Relaxed structures: Pt(111) on HfO2(110) (polar orthorhombic hafnia structure)

The metal film is strained to fit the substrate, and the learned potential PET-MAD placed it. DFT then relaxed the substrate's upper half and the film's two nearest planes, with the rest of the film rigid.

The substrate's slab alone (24 Hf and 48 O atoms), relaxed in r2SCAN+rVV10:
72
Lattice="-7.2482 0 0 0 -10.0897 0 0 0 29.5002" pbc="T T F"
O -2.454 -8.888 5.5
O -6.848 -6.695 5.515
O -2.454 -3.844 5.5
O -6.848 -1.65 5.515
O -2.361 -6.276 5.671
O -2.361 -1.231 5.671
Hf -4.039 -10.083 5.947
Hf -4.039 -5.038 5.947
O -5.944 -9.263 6.04
Hf -0.706 -5.118 5.973
O -5.944 -4.218 6.04
Hf -0.706 -0.073 5.973
O -4.441 -6.856 6.797
O -4.441 -1.812 6.797
Hf -2.484 -7.581 7.228
Hf -6.286 -7.548 7.247
Hf -6.286 -2.503 7.247
Hf -2.484 -2.536 7.228
O -0.796 -8.823 7.597
O -0.796 -3.778 7.597
O -3.631 -9.372 7.706
O -0.757 -6.28 7.702
O -3.631 -4.327 7.706
O -0.757 -1.235 7.702
O -5.897 -8.835 9.059
O -3.083 -6.873 9.101
O -5.897 -3.79 9.059
O -3.083 -1.828 9.101
O -5.811 -6.303 9.154
O -5.811 -1.258 9.154
Hf -0.362 -10.074 9.394
Hf -0.362 -5.029 9.394
Hf -4.152 -5.066 9.566
Hf -4.152 -0.022 9.566
O -2.184 -9.397 9.977
O -2.184 -4.352 9.977
O -0.677 -6.874 10.413
O -0.677 -1.83 10.413
Hf -5.964 -7.589 10.815
Hf -5.964 -2.544 10.815
Hf -2.507 -7.55 10.987
Hf -2.507 -2.505 10.987
O -4.307 -8.825 11.227
O -4.307 -3.78 11.227
O -7.035 -9.395 11.28
O -4.221 -6.312 11.321
O -7.035 -4.35 11.28
O -4.221 -1.267 11.321
O -2.113 -8.8 12.679
O -6.484 -6.848 12.676
O -2.113 -3.755 12.679
O -6.484 -1.803 12.676
O -2.074 -6.298 12.784
O -2.074 -1.254 12.784
Hf -3.831 -10.068 13.134
Hf -3.831 -5.023 13.134
Hf -0.384 -5.057 13.153
Hf -0.384 -0.012 13.153
O -5.676 -9.377 13.584
O -5.676 -4.332 13.584
O -4.173 -6.738 14.342
O -4.173 -1.693 14.342
Hf -6.078 -7.559 14.434
Hf -2.164 -7.639 14.407
Hf -2.164 -2.594 14.407
Hf -6.078 -2.514 14.434
O -0.508 -8.797 14.709
O -0.508 -3.752 14.709
O -3.27 -9.215 14.865
O -0.415 -6.364 14.882
O -3.27 -4.17 14.865
O -0.415 -1.319 14.882

The strained film alone (44 Pt atoms), relaxed in r2SCAN+rVV10:
44
Lattice="-7.2482 0 0 0 -10.0897 0 0 0 29.5002" pbc="T T F"
Pt -2.668 -9.969 17.138
Pt -0.032 -9.052 17.138
Pt -4.644 -8.134 17.138
Pt -2.009 -7.217 17.138
Pt -6.621 -6.3 17.138
Pt -3.985 -5.383 17.138
Pt -1.35 -4.465 17.138
Pt -5.962 -3.548 17.138
Pt -3.327 -2.631 17.138
Pt -0.691 -1.714 17.138
Pt -5.303 -0.796 17.138
Pt -4.235 -9.682 19.41
Pt -1.599 -8.765 19.41
Pt -6.212 -7.848 19.41
Pt -3.576 -6.931 19.41
Pt -0.94 -6.013 19.41
Pt -5.553 -5.096 19.41
Pt -2.917 -4.179 19.41
Pt -0.281 -3.261 19.41
Pt -4.894 -2.344 19.41
Pt -2.258 -1.427 19.41
Pt -6.87 -0.51 19.41
Pt -5.778 -9.375 21.654
Pt -3.143 -8.457 21.654
Pt -0.507 -7.54 21.654
Pt -5.119 -6.623 21.654
Pt -2.484 -5.706 21.654
Pt -7.096 -4.788 21.654
Pt -4.461 -3.871 21.654
Pt -1.825 -2.954 21.654
Pt -6.437 -2.037 21.654
Pt -3.802 -1.119 21.654
Pt -1.166 -0.202 21.654
Pt -2.703 -9.986 23.921
Pt -0.068 -9.069 23.921
Pt -4.68 -8.152 23.921
Pt -2.044 -7.234 23.921
Pt -6.657 -6.317 23.921
Pt -4.021 -5.4 23.921
Pt -1.385 -4.483 23.921
Pt -5.998 -3.565 23.921
Pt -3.362 -2.648 23.921
Pt -0.726 -1.731 23.921
Pt -5.339 -0.814 23.921
